Relaxed surfaces of HgBa23Sb8B8O24 (P3m1)

Miller indices refer to the conventional cell with roughly a = 11.0 Å, c = 14.6 Å. A slab's termination, or an adsorbate's site, needn't be the most stable one. Unless it was free, the lattice is the bulk crystal's, which may come from another functional.

A (0001) slab (16 B, 46 Ba, 2 Hg, 48 O and 16 Sb atoms), relaxed in r2SCAN with the first 56 atoms held:
128
Lattice="11.1469 0 0 0 19.307 0 0 0 30.5829" pbc="T T F"
Sb 0 0 13.615
Sb 2.612 4.927 13.615
Sb 8.535 4.927 13.615
Sb 0 9.452 13.615
Sb 5.573 9.653 13.615
Sb 2.961 14.581 13.615
Sb 8.186 14.581 13.615
Sb 5.573 19.106 13.615
Hg 0 6.436 13.779
Hg 5.573 16.089 13.779
Ba 2.745 1.585 15.339
Ba 8.402 1.585 15.339
Ba 5.573 6.484 15.339
Ba 2.829 11.238 15.339
Ba 8.318 11.238 15.339
Ba 0 16.138 15.339
O 4.369 2.522 17.24
O 6.778 2.522 17.24
B 5.573 3.218 17.242
O 5.573 4.609 17.24
Ba 2.578 4.947 17.235
Ba 8.569 4.947 17.235
Ba 0 9.412 17.235
O 1.205 12.176 17.24
O 9.942 12.176 17.24
B 0 12.871 17.242
O 0 14.262 17.24
Ba 2.996 14.601 17.235
Ba 8.151 14.601 17.235
Ba 5.573 19.066 17.235
O 1.205 2.489 17.329
O 9.942 2.489 17.329
O 4.02 7.366 17.329
O 7.127 7.366 17.329
O 2.815 9.452 17.329
O 8.332 9.452 17.329
O 4.369 12.143 17.329
O 6.778 12.143 17.329
O 1.553 17.019 17.329
O 9.593 17.019 17.329
O 2.758 19.106 17.329
O 8.389 19.106 17.329
Ba 0 0 17.423
Ba 5.573 9.653 17.423
B 0 3.172 17.48
B 2.826 8.067 17.48
B 8.321 8.067 17.48
B 5.573 12.826 17.48
B 2.747 17.721 17.48
B 8.4 17.721 17.48
O 0 4.516 17.764
O 1.663 7.396 17.764
O 9.484 7.396 17.764
O 5.573 14.169 17.764
O 3.911 17.049 17.764
O 7.236 17.049 17.764
Ba 0 12.855 8.212
Ba 0 0.076 9.72
Ba 5.573 0.041 9.798
Ba 2.764 4.798 9.785
Ba 8.383 4.798 9.785
Ba 5.573 9.59 9.771
O 1.524 11.987 9.826
O 9.623 11.987 9.826
O 0 14.615 9.82
Ba 0 9.33 9.922
Ba 3 14.643 9.944
Ba 8.147 14.643 9.944
O 2.78 0.226 10.047
O 8.367 0.226 10.047
O 4.38 7.153 10.043
O 6.767 7.153 10.043
B 2.757 11.278 9.996
B 8.39 11.278 9.996
B 0 16.041 10.005
B 2.778 1.604 10.118
B 8.369 1.604 10.118
O 1.586 2.294 10.057
O 9.561 2.294 10.057
O 0 4.979 10.083
B 5.573 6.456 10.1
O 2.717 9.918 10.056
O 8.43 9.918 10.056
O 3.912 12.002 10.056
O 7.235 12.002 10.056
O 1.201 16.677 10.071
O 9.946 16.677 10.071
O 3.974 2.296 10.218
O 7.173 2.296 10.218
O 5.573 5.079 10.187
B 0 6.341 10.169
O 1.196 7.047 10.185
O 9.951 7.047 10.185
B 5.573 16.178 10.211
O 4.378 16.85 10.158
O 6.769 16.85 10.158
O 5.573 14.784 10.253
Ba 0 3.156 11.909
Ba 5.573 3.249 11.904
Ba 2.877 8.034 11.927
Ba 8.269 8.034 11.927
Ba 5.573 12.741 11.944
Ba 0 12.842 11.939
Ba 2.705 17.808 11.925
Ba 8.442 17.808 11.925
Ba 2.907 1.659 19.26
Ba 8.24 1.659 19.26
Ba 5.573 6.324 19.263
Ba 2.593 11.392 19.343
Ba 8.554 11.392 19.343
Ba 0 15.842 19.342
Ba 0 6.443 19.494
Ba 5.573 16.082 19.496
Sb 0 0.018 21.099
Sb 0 9.56 21.127
Sb 5.573 9.638 21.081
Sb 2.833 14.525 21.126
Sb 8.314 14.525 21.126
Sb 5.573 0.098 21.274
Sb 2.842 4.784 21.27
Sb 8.305 4.784 21.27
Ba 0 3.174 22.342
Ba 2.767 8.123 22.335
Ba 8.38 8.123 22.335
Ba 5.573 12.914 22.293
Ba 2.758 17.628 22.326
Ba 8.389 17.628 22.326
Ba 5.573 3.223 22.574

A (0001) slab (8 B, 23 Ba, 1 Hg, 24 O and 8 Sb atoms), relaxed in r2SCAN with the first 28 atoms held:
64
Lattice="11.1469 0 0 -5.5734 9.6535 0 0 0 28.5981" pbc="T T F"
Sb 0 0 11.63
Sb -2.612 4.927 11.63
Sb 2.612 4.927 11.63
Sb 0 9.452 11.63
Hg 0 6.436 11.794
Ba 2.745 1.585 13.354
Ba 8.402 1.585 13.354
Ba 5.573 6.484 13.354
O -1.205 2.489 15.344
O 1.205 2.489 15.344
O 4.369 2.522 15.255
O 6.778 2.522 15.255
B 5.573 3.218 15.257
O 5.573 4.609 15.255
Ba -2.578 4.947 15.251
Ba 2.578 4.947 15.251
O -4.02 7.366 15.344
O 4.02 7.366 15.344
Ba 0 9.412 15.251
O -2.815 9.452 15.344
O 2.815 9.452 15.344
Ba 0 0 15.438
B 0 3.172 15.495
B -2.826 8.067 15.495
B 2.826 8.067 15.495
O 0 4.516 15.779
O -1.663 7.396 15.779
O 1.663 7.396 15.779
Ba 0 0 7.58
Ba -2.762 4.841 7.682
Ba 2.762 4.841 7.682
Ba 0 9.625 7.682
O 2.788 0.229 7.994
O 8.359 0.229 7.994
O 1.592 2.299 7.994
O 9.554 2.299 7.994
O 4.378 7.125 7.994
O 6.769 7.125 7.994
B 2.784 1.607 8.05
B 8.363 1.607 8.05
O 3.98 2.298 8.134
O 7.167 2.298 8.134
O 0 5.055 8.072
O 5.573 5.058 8.134
B 0 6.436 8.086
B 5.573 6.439 8.05
O -1.196 7.126 8.072
O 1.196 7.126 8.072
Ba 0 3.164 9.776
Ba 5.573 3.218 9.808
Ba -2.833 8.072 9.776
Ba 2.833 8.072 9.776
Ba 2.906 1.678 17.271
Ba 8.241 1.678 17.271
Ba 5.573 6.298 17.271
Ba 0 6.436 17.512
Sb 0 0 19.103
Sb 5.573 0.052 19.282
Sb 2.832 4.801 19.282
Sb 8.315 4.801 19.282
Ba 0 3.161 20.463
Ba -2.836 8.073 20.463
Ba 2.836 8.073 20.463
Ba 5.573 3.218 20.645

A (10-13) slab (24 B, 69 Ba, 3 Hg, 72 O and 24 Sb atoms), relaxed in r2SCAN with the first 72 atoms held:
192
Lattice="11.1469 0 0 5.5734 32.5153 0 0 0 28.9092" pbc="T T F"
O 11.147 9.534 12.089
Ba 2.756 9.34 12.15
Ba 8.391 9.34 12.15
O 5.573 9.593 12.208
Ba 5.573 25.348 12.231
O 8.389 25.426 12.296
O 13.905 25.426 12.296
Ba 11.147 25.648 12.289
Ba 2.829 13.165 12.552
Ba 8.318 13.165 12.552
B 8.4 24.262 13.061
B 13.894 24.262 13.061
Ba 2.763 2.667 13.242
Ba 8.384 2.667 13.242
O 9.593 23.568 13.245
O 12.7 23.568 13.245
O 1.587 7.099 13.347
O 9.56 7.099 13.347
Sb 5.573 15.319 13.286
Ba 8.26 28.013 13.256
Ba 14.033 28.013 13.256
Sb 11.147 15.14 13.377
Sb 8.311 31.587 13.369
Sb 13.983 31.587 13.369
O 3.993 7.154 13.453
O 7.154 7.154 13.453
O 7.236 23.793 13.619
O 15.057 23.793 13.619
B 2.787 6.497 13.697
B 8.359 6.497 13.697
Ba 8.318 17.514 14.101
Ba 13.976 17.514 14.101
O 2.789 5.244 14.293
O 8.358 5.244 14.293
Ba 8.151 21.371 14.261
Ba 14.142 21.371 14.261
Ba 5.573 4.993 14.369
Ba 11.147 5.025 14.353
O 11.147 21.072 14.419
Ba 5.573 8.833 14.736
Ba 11.147 8.801 14.779
Hg 11.147 12.528 14.895
O 5.573 21.227 14.929
B 11.147 19.834 15.054
B 5.573 19.902 15.286
Sb 2.612 11.11 15.435
Sb 8.535 11.11 15.435
O 9.942 19.214 15.368
O 12.352 19.214 15.368
O 1.202 2.796 15.543
O 4.369 2.794 15.53
O 6.778 2.794 15.53
O 9.944 2.796 15.543
O 4.369 19.224 15.462
O 6.778 19.224 15.462
Ba 11.147 23.56 15.529
Sb 11.147 27.274 15.473
Sb 5.573 27.364 15.524
Ba 11.147 30.846 15.455
Ba 5.573 30.906 15.511
Ba 5.573 23.76 15.668
B 5.573 2.175 15.847
B 11.147 2.197 15.892
Ba 5.573 13.28 16.262
Ba 2.818 0.742 16.539
Ba 8.329 0.742 16.539
O 5.573 0.936 16.478
O 11.147 0.994 16.597
Ba 11.147 16.75 16.62
O 8.332 16.828 16.685
O 13.962 16.828 16.685
Ba 5.573 17.05 16.678
Ba 11.147 1.15 7.517
O 2.456 1.713 8.144
O 8.691 1.713 8.144
Ba 8.417 21.962 8.464
Ba 13.877 21.962 8.464
B 2.607 0.492 8.78
B 8.54 0.492 8.78
O 7.045 32.186 8.897
O 15.249 32.186 8.897
Ba 2.803 11.066 9.013
Ba 8.344 11.066 9.013
Sb 11.147 23.922 8.974
Ba 2.929 3.954 9.078
Ba 8.218 3.954 9.078
Sb 2.806 7.714 9.053
Sb 8.341 7.714 9.053
Sb 5.573 23.669 9.052
O 3.758 0.008 9.314
O 7.389 0.008 9.314
O 3.986 15.668 9.379
O 7.161 15.668 9.379
B 2.78 15.052 9.524
B 8.367 15.052 9.524
O 9.58 15.695 9.493
O 12.713 15.695 9.493
O 2.771 13.646 9.766
O 8.376 13.646 9.766
Ba 8.398 26.105 9.787
Ba 13.896 26.105 9.787
Ba 5.573 13.738 9.932
Ba 8.405 30.164 9.946
Ba 13.889 30.164 9.946
Ba 11.147 13.697 9.971
Ba 5.573 17.42 10.243
Ba 11.147 17.438 10.194
O 11.147 29.81 10.292
O 5.573 29.723 10.438
Hg 5.573 21.148 10.613
B 11.147 28.522 10.743
B 5.573 28.412 10.801
Ba 11.147 6.964 10.929
Ba 5.573 0.041 10.957
Ba 5.573 7.054 10.994
O 9.949 11.34 11.028
O 12.345 11.34 11.028
Sb 8.182 19.81 11.035
Sb 14.112 19.81 11.035
O 6.776 27.715 10.988
O 15.518 27.715 10.988
O 9.94 27.836 10.97
O 12.353 27.836 10.97
Sb 11.147 3.396 11.06
O 4.376 11.348 11.064
O 6.771 11.348 11.064
Ba 5.573 32.264 11.097
Sb 5.573 3.565 11.29
B 11.147 10.723 11.389
B 5.573 10.752 11.449
Ba 11.147 21.838 11.913
Ba 2.828 4.577 16.9
Ba 8.319 4.577 16.9
B 2.844 15.732 17.533
B 8.303 15.732 17.533
Ba 8.379 26.629 17.536
Ba 13.915 26.629 17.536
Sb 11.147 6.61 17.687
O 4.032 15.017 17.736
O 7.115 15.017 17.736
Ba 8.448 19.365 17.736
Ba 13.846 19.365 17.736
Sb 8.392 22.994 17.857
Sb 13.902 22.994 17.857
O 7.154 31.101 17.934
O 9.574 31.073 17.875
O 12.72 31.073 17.875
O 15.14 31.101 17.934
Sb 5.573 6.726 18.005
B 8.363 30.407 18.094
B 13.931 30.407 18.094
O 9.436 15.285 18.187
O 12.858 15.285 18.187
Ba 2.434 9.028 18.335
Ba 8.713 9.028 18.335
O 8.357 29.092 18.477
O 13.937 29.092 18.477
Ba 2.552 12.757 18.645
Ba 8.595 12.757 18.645
Ba 5.573 28.781 18.825
Ba 11.147 28.807 18.818
O 5.573 12.587 18.882
Ba 11.147 0.318 19.044
Ba 5.573 0.333 19.076
B 5.573 11.272 19.281
Hg 5.573 3.916 19.356
O 4.378 10.584 19.517
O 6.769 10.584 19.517
O 9.944 10.768 19.53
O 12.35 10.768 19.53
B 11.147 11.431 19.61
O 11.147 12.835 19.658
Sb 5.573 18.594 19.748
Ba 5.573 22.089 19.66
O 6.76 26.47 19.698
O 9.958 26.516 19.727
O 12.336 26.516 19.727
O 15.533 26.47 19.698
Sb 2.91 2.587 19.814
Sb 8.237 2.587 19.814
Ba 5.573 15.266 19.794
Sb 11.147 18.798 19.768
Ba 11.147 22.185 19.752
B 5.573 25.825 20.006
Ba 11.147 15.483 20.059
B 11.147 25.887 20.057
Ba 11.147 4.485 20.287
Ba 5.573 8.771 20.673
O 5.573 24.597 20.667
O 11.147 24.68 20.756
Ba 8.36 24.937 20.873
Ba 13.934 24.937 20.873

A (10-12) slab (16 B, 46 Ba, 2 Hg, 48 O and 16 Sb atoms), relaxed in r2SCAN with the first 52 atoms held:
128
Lattice="11.1469 0 0 0 24.3166 0 0 0 27.4294" pbc="T T F"
Ba 0 16.986 11.556
Ba 5.573 17.055 11.6
Ba 2.829 23.388 11.892
Ba 8.318 23.388 11.892
Ba 2.996 7.451 12.092
Ba 8.151 7.451 12.092
O 0 19.732 12.093
Sb 5.573 1.323 12.226
Sb 0 13.476 12.219
Ba 2.756 19.553 12.188
Ba 8.391 19.553 12.188
O 5.573 19.812 12.199
Sb 0 1.162 12.348
O 0 7.185 12.302
Sb 5.573 13.574 12.253
Ba 2.829 3.628 12.631
Ba 8.318 3.628 12.631
O 5.573 7.43 12.775
Ba 0 9.833 12.944
Ba 5.573 10.055 13.045
B 0 6.082 13.149
B 5.573 6.191 13.366
O 1.205 5.529 13.57
O 9.942 5.529 13.57
O 4.369 5.556 13.661
O 6.778 5.556 13.661
O 1.587 17.565 13.769
O 9.56 17.565 13.769
O 3.993 17.638 13.863
O 7.154 17.638 13.863
B 2.787 17.036 14.222
B 8.359 17.036 14.222
Hg 0 23.184 14.312
Ba 2.763 13.187 14.466
Ba 8.384 13.187 14.466
Ba 5.573 19.521 14.822
Ba 0 19.497 14.871
O 2.789 15.911 15.035
O 8.358 15.911 15.035
Ba 0 15.706 15.133
Sb 2.612 21.886 15.099
Sb 8.535 21.886 15.099
Ba 0 3.332 15.247
Ba 5.573 3.637 15.249
Sb 2.737 9.673 15.24
Sb 8.41 9.673 15.24
Ba 5.573 15.678 15.155
O 2.815 3.42 15.296
O 8.332 3.42 15.296
Ba 5.573 24.17 15.521
Ba 2.687 6.138 15.773
Ba 8.46 6.138 15.773
O 3.984 0.888 8.232
O 7.163 0.888 8.232
O 1.573 0.969 8.393
O 9.574 0.969 8.393
B 2.776 0.318 8.507
B 8.371 0.318 8.507
Ba 5.573 2.739 8.621
Ba 0 2.797 8.748
Ba 2.802 20.661 8.776
Ba 8.345 20.661 8.776
O 2.765 23.295 8.985
O 8.382 23.295 8.985
Sb 2.902 5.449 9.247
Sb 8.245 5.449 9.247
Ba 0 23.432 9.293
Ba 5.573 23.452 9.255
Ba 5.573 10.785 9.39
Ba 0 11.334 9.435
Hg 5.573 6.041 9.473
O 2.764 11.36 9.544
O 8.383 11.36 9.544
Sb 2.805 17.318 9.485
Sb 8.342 17.318 9.485
Ba 0 7.406 9.77
Ba 2.881 14.016 10.16
Ba 8.266 14.016 10.16
B 2.722 10.257 10.387
B 8.425 10.257 10.387
O 1.507 9.599 10.623
O 9.64 9.599 10.623
O 1.197 21.269 10.671
O 4.377 21.286 10.708
O 6.77 21.286 10.708
O 9.95 21.269 10.671
O 3.882 9.784 10.975
O 7.265 9.784 10.975
B 0 20.744 11.158
B 5.573 20.781 11.215
B 2.842 2.493 16.329
B 8.305 2.493 16.329
O 4.034 1.844 16.636
O 7.113 1.844 16.636
O 4.363 13.536 16.688
O 6.784 13.536 16.688
O 1.212 13.567 16.697
O 9.935 13.567 16.697
O 1.705 2.187 17.044
O 9.442 2.187 17.044
B 5.573 12.95 17.072
B 0 12.999 17.103
Ba 5.573 9.037 17.243
Ba 0 9.145 17.354
Ba 2.792 15.917 17.7
Ba 8.355 15.917 17.7
O 5.573 11.792 17.84
Sb 5.573 5.8 17.889
Sb 0 5.922 17.903
O 0 11.868 17.909
Ba 2.79 11.918 17.95
Ba 8.357 11.918 17.95
Sb 0 17.796 17.96
Sb 5.573 17.824 17.957
Ba 2.562 24.003 17.958
Ba 8.585 24.003 17.958
O 5.573 24.196 18.265
Ba 5.573 2.371 18.635
B 5.573 22.814 18.596
Ba 2.732 20.325 18.721
Ba 8.415 20.325 18.721
O 4.359 22.196 18.705
O 6.788 22.196 18.705
Ba 0 2.587 18.848
O 0 24.302 18.961
O 1.208 22.242 19.197
O 9.939 22.242 19.197
B 0 22.895 19.158

A (01-12) slab (16 B, 46 Ba, 2 Hg, 48 O and 16 Sb atoms), relaxed in r2SCAN with the first 51 atoms held:
128
Lattice="11.1469 0 0 0 24.3166 0 0 0 27.3882" pbc="T T F"
Ba 2.829 16.917 11.568
Ba 8.318 16.917 11.568
Ba 0 10.622 11.89
Ba 5.573 10.598 11.967
O 2.784 14.236 12.098
O 8.363 14.236 12.098
Ba 0 2.315 12.153
Sb 2.737 8.396 12.198
Sb 8.41 8.396 12.198
Sb 2.612 20.404 12.182
Sb 8.535 20.404 12.182
Ba 0 14.413 12.291
Ba 5.573 14.384 12.27
O 2.758 2.417 12.351
Ba 5.573 2.392 12.449
O 8.389 2.417 12.351
Ba 5.573 6.178 12.402
Ba 0 6.138 12.643
Ba 2.745 24.106 12.845
Ba 8.402 24.106 12.845
B 2.747 3.609 13.072
B 8.4 3.609 13.072
O 3.911 4.315 13.255
O 7.236 4.315 13.255
O 1.553 4.074 13.619
O 9.593 4.074 13.619
O 1.205 16.407 13.776
O 4.371 16.419 13.769
O 6.776 16.419 13.769
O 9.942 16.407 13.776
B 0 16.96 14.198
B 5.573 16.991 14.159
Ba 0 20.807 14.547
Ba 5.573 20.754 14.537
Ba 2.811 14.397 14.876
Ba 8.336 14.397 14.876
O 5.573 18.146 14.941
O 5.573 6.602 15.006
O 0 18.064 15.045
Sb 0 12.161 15.08
Sb 0 0 15.177
Ba 2.996 5.938 15.164
Ba 8.151 5.938 15.164
Sb 5.573 12.153 15.183
Ba 2.756 18.202 15.193
Ba 8.391 18.202 15.193
Sb 5.573 0.16 15.3
O 0 6.209 15.366
Ba 2.687 9.833 15.472
Ba 8.46 9.833 15.472
Ba 0 3.564 15.735
O 1.209 8.723 8.298
O 9.938 8.723 8.298
O 4.362 8.639 8.377
O 6.785 8.639 8.377
B 0 9.332 8.46
B 5.573 9.235 8.569
Ba 2.741 6.734 8.717
Ba 8.406 6.734 8.717
Ba 5.573 13.194 8.819
Ba 0 13.255 8.824
O 0 10.714 8.891
O 5.573 10.596 9.046
O 0 23.044 9.23
Ba 2.801 10.431 9.264
Ba 8.346 10.431 9.264
Sb 0 4.306 9.445
Sb 5.573 4.274 9.352
Ba 2.563 22.581 9.449
Ba 8.584 22.581 9.449
Sb 5.573 16.567 9.483
Sb 0 16.808 9.517
Ba 2.862 2.331 9.649
Ba 8.285 2.331 9.649
O 5.573 22.436 9.594
Ba 5.573 19.908 10.163
B 0 23.995 10.217
B 5.573 23.635 10.31
O 1.214 0.146 10.731
O 9.933 0.146 10.731
O 1.586 12.711 10.686
O 3.986 12.651 10.746
O 7.161 12.651 10.746
O 9.561 12.711 10.686
O 4.35 24.219 10.667
O 6.797 24.219 10.667
Hg 0 19.095 11.092
B 2.79 13.205 11.184
B 8.357 13.205 11.184
B 5.573 7.44 16.089
B 0 7.257 16.252
O 1.199 7.8 16.716
O 9.948 7.8 16.716
O 4.375 7.87 16.665
O 6.771 7.87 16.665
O 3.999 20.475 16.738
O 7.148 20.475 16.738
O 1.573 20.46 16.791
O 9.573 20.46 16.791
Ba 2.848 0.596 17.127
Ba 8.298 0.596 17.127
B 2.788 21.066 17.112
B 8.359 21.066 17.112
Ba 0 18.134 17.734
Ba 5.573 18.123 17.687
O 2.795 22.267 17.823
O 8.352 22.267 17.823
Hg 5.573 3.804 17.883
Ba 5.573 10.161 18.045
Sb 2.794 16.211 18.013
Sb 8.353 16.211 18.013
Ba 0 22.142 17.983
Ba 5.573 22.129 17.976
Sb 2.858 3.875 18.145
Sb 8.289 3.875 18.145
Ba 0 10.137 18.104
O 2.779 9.929 18.393
O 8.368 9.929 18.393
Ba 2.827 7.397 18.586
Ba 8.32 7.397 18.586
Ba 0 13.812 18.674
Ba 5.573 13.799 18.733
B 2.784 11.285 18.878
B 8.363 11.285 18.878
O 1.571 11.885 19.054
O 3.994 11.871 19.093
O 7.153 11.871 19.093
O 9.576 11.885 19.054

A (01-11) slab (16 B, 46 Ba, 2 Hg, 48 O and 16 Sb atoms), relaxed in r2SCAN with the first 59 atoms held:
128
Lattice="11.1469 0 0 -5.5734 17.6557 0 0 0 32.0307" pbc="T T F"
O 0 5.793 12.224
Ba -2.829 17.154 12.202
Ba 2.829 17.154 12.202
Hg 5.573 1.897 12.587
B 5.573 6.78 13.295
B 0 6.556 13.387
Ba -2.687 9.176 13.529
Ba 2.687 9.176 13.529
Sb 2.961 2.584 13.939
Sb 8.186 2.584 13.939
Sb 0 11.501 13.933
O -1.205 6.934 13.971
O 1.205 6.934 13.971
O 4.369 7.026 13.95
O 6.778 7.026 13.95
Sb 5.573 11.46 14.028
O -1.205 15.94 14.115
O 1.205 15.94 14.115
O -4.371 15.953 14.111
O 4.371 15.953 14.111
Ba -2.811 13.679 14.484
Ba 2.811 13.679 14.484
B 0 16.321 14.697
B 5.573 16.363 14.67
Ba 2.829 5.855 15.796
Ba 8.318 5.855 15.796
O 5.573 17.192 15.791
O 0 17.081 15.862
Ba 5.573 8.467 15.983
Ba -2.756 17.162 16.048
Ba 2.756 17.162 16.048
O 2.815 8.497 16.203
O 8.332 8.497 16.203
Ba 0 2.131 16.277
Ba 5.573 2.178 16.305
Ba 0 8.441 16.287
B -2.826 9.382 17.28
B 2.826 9.382 17.28
Ba 0 12.027 17.501
O -1.663 9.987 17.687
O 1.663 9.987 17.687
Ba 5.573 11.91 17.715
O 4.02 9.638 17.95
O 7.127 9.638 17.95
Sb -2.836 14.187 18.046
Sb 2.836 14.187 18.046
O 3.987 0.934 18.149
O 7.16 0.934 18.149
O 1.581 1.034 18.083
O 9.566 1.034 18.083
Sb 5.573 5.278 18.065
Sb 0 5.388 18.234
Ba 5.573 16.389 18.495
Ba 0 16.34 18.56
B 2.786 1.346 18.711
B 8.361 1.346 18.711
Ba 5.573 8.454 19.776
O 2.784 2.073 19.893
O 8.363 2.073 19.893
O 2.695 3.379 7.962
O 8.452 3.379 7.962
Ba 0 2.869 8.095
Ba 5.573 3.046 8.481
Ba 5.573 14.665 8.462
Ba 0 14.951 8.597
B 2.715 4.16 9.067
B 8.432 4.16 9.067
O 3.904 4.74 9.542
O 7.243 4.74 9.542
Ba 5.573 6.844 9.474
Ba 0 6.697 9.721
O 1.523 4.388 9.81
O 9.623 4.388 9.81
O -1.569 13.634 9.938
O 1.569 13.634 9.938
Sb -2.741 8.92 10.048
Sb 2.741 8.92 10.048
O -4.009 13.502 9.991
O 4.009 13.502 9.991
Sb 5.573 17.578 10.002
Sb 5.573 0.111 10.317
Ba 0 11.13 10.309
Ba 5.573 11.078 10.443
B -2.792 13.823 10.581
B 2.792 13.823 10.581
Ba 0 3.205 11.707
Ba 2.995 5.613 11.893
Ba 8.152 5.613 11.893
O -2.791 14.394 11.854
O 2.791 14.394 11.854
O 5.573 6.283 12.01
Ba 5.573 14.524 12.093
Ba 0 14.503 12.155
Ba -2.57 10.899 19.929
Ba 2.57 10.899 19.929
Ba 0 2.221 20.107
Ba 5.573 2.194 20.097
Ba 2.814 4.806 20.205
Ba 8.333 4.806 20.205
O 0 11.665 20.161
O 5.573 11.086 20.285
Hg 0 7.281 20.875
B 5.573 11.727 21.511
B 0 12.02 21.489
Ba -2.821 14.468 21.596
Ba 2.821 14.468 21.596
Sb 2.576 7.892 21.997
Sb 8.571 7.892 21.997
Sb 5.573 16.782 22.014
O 4.352 12.024 22.121
O 6.795 12.024 22.121
Sb 0 16.76 22.054
O 4.356 3.564 22.246
O 6.791 3.564 22.246
O -1.22 12.171 22.156
O 1.22 12.171 22.156
O 1.218 3.547 22.252
O 9.929 3.547 22.252
Ba 2.794 1.249 22.426
Ba 8.353 1.249 22.426
B 0 3.881 22.889
B 5.573 3.919 22.876
Ba -2.734 10.921 23.57
Ba 2.734 10.921 23.57
Ba 2.76 4.976 23.913
Ba 8.387 4.976 23.913
O 0 4.518 24.09
O 5.573 4.59 24.057

A (10-11) slab (16 B, 46 Ba, 2 Hg, 48 O and 16 Sb atoms), relaxed in r2SCAN with the first 60 atoms held:
128
Lattice="11.1469 0 0 5.5734 17.6557 0 0 0 32.1189" pbc="T T F"
Ba 11.147 15.566 12.145
Ba 5.573 15.277 12.244
Ba 5.573 3.994 12.308
Ba 11.147 4.074 12.327
O 8.389 15.377 12.262
O 13.905 15.377 12.262
Hg 5.573 10.755 12.847
B 8.4 14.747 13.504
B 13.894 14.747 13.504
Ba 11.147 12.088 13.659
Sb 8.186 9.793 14.02
Sb 14.108 9.793 14.02
O 9.593 14.236 14.009
O 12.7 14.236 14.009
Sb 5.573 0.904 14.1
Sb 11.147 1.007 14.099
O 3.987 5.275 14.202
O 7.16 5.275 14.202
O 7.236 14.617 14.222
O 15.057 14.617 14.222
O 9.566 5.376 14.267
O 12.728 5.376 14.267
Ba 11.147 7.471 14.545
Ba 5.573 7.464 14.599
B 2.786 4.927 14.805
B 8.361 4.927 14.805
O 2.784 4.137 15.946
O 8.363 4.137 15.946
Ba 8.151 12.836 15.983
Ba 14.142 12.836 15.983
Ba 11.147 15.364 15.994
Ba 5.573 15.608 16.015
Ba 5.573 3.976 16.106
Ba 11.147 3.957 16.136
Ba 2.811 1.378 16.314
Ba 8.336 1.378 16.314
O 11.147 12.654 16.268
O 5.573 13.042 16.633
B 11.147 11.896 17.435
B 5.573 12.07 17.603
Ba 8.318 9.409 17.761
Ba 13.976 9.409 17.761
O 9.942 11.513 18.016
O 12.352 11.513 18.016
Sb 5.573 7.1 18.146
O 4.369 11.57 18.092
O 6.778 11.57 18.092
O 1.205 2.625 18.237
O 4.371 2.634 18.247
O 6.776 2.634 18.247
O 9.942 2.625 18.237
Sb 8.41 15.977 18.212
Sb 13.884 15.977 18.212
Sb 11.147 6.989 18.314
Ba 2.829 4.865 18.579
Ba 8.318 4.865 18.579
B 11.147 2.246 18.819
B 5.573 2.287 18.847
Ba 8.46 12.82 19.891
Ba 13.834 12.82 19.891
O 5.573 0.202 8.106
O 11.147 0.151 8.129
Ba 2.781 0.7 8.291
Ba 8.366 0.7 8.291
Ba 2.78 6.503 8.576
Ba 8.367 6.503 8.576
B 5.573 17.157 9.323
B 11.147 17.202 9.293
Ba 8.396 14.617 9.783
Ba 13.898 14.617 9.783
O 9.928 16.854 9.928
O 12.366 16.854 9.928
O 6.791 16.812 9.955
O 15.503 16.812 9.955
Sb 2.766 3.613 10.144
Sb 8.381 3.613 10.144
O 4.351 7.714 10.053
O 6.796 7.714 10.053
O 9.926 7.747 10.08
O 12.368 7.747 10.08
Sb 11.147 12.431 10.104
Sb 5.573 12.22 10.348
Ba 8.442 10.119 10.499
Ba 13.852 10.119 10.499
B 5.573 7.425 10.658
B 11.147 7.467 10.69
Ba 2.704 0.429 11.945
Ba 8.443 0.429 11.945
O 5.573 6.792 11.901
O 11.147 6.871 11.95
Ba 2.825 6.655 12.177
Ba 8.322 6.655 12.177
O 11.147 1.499 19.998
O 5.573 1.587 20.051
Ba 5.573 10.272 20.116
Ba 2.76 1.342 20.165
Ba 8.387 1.342 20.165
O 8.319 10.021 20.325
Ba 11.147 9.971 20.285
O 13.975 10.021 20.325
Ba 5.573 16.386 20.347
Ba 11.147 16.454 20.384
Hg 11.147 5.376 21.016
Ba 5.573 6.909 21.73
B 8.282 9.605 21.663
B 14.011 9.605 21.663
Sb 2.651 4.49 22.059
Sb 8.495 4.49 22.059
Sb 5.573 13.276 22.066
Sb 11.147 13.438 22.102
O 4.091 9.169 22.181
O 7.056 9.169 22.181
O 1.568 0.007 22.331
O 9.579 0.007 22.331
O 4 0.118 22.396
O 7.147 0.118 22.396
O 9.421 9.682 22.413
O 12.872 9.682 22.413
Ba 5.573 2.297 22.508
Ba 11.147 2.22 22.603
B 8.354 17.373 23.006
B 13.94 17.373 23.006
Ba 5.573 10.441 23.73
Ba 11.147 10.589 23.834
Ba 5.573 16.132 23.992
Ba 11.147 16.215 24.039
O 8.346 16.731 24.197
O 13.948 16.731 24.197
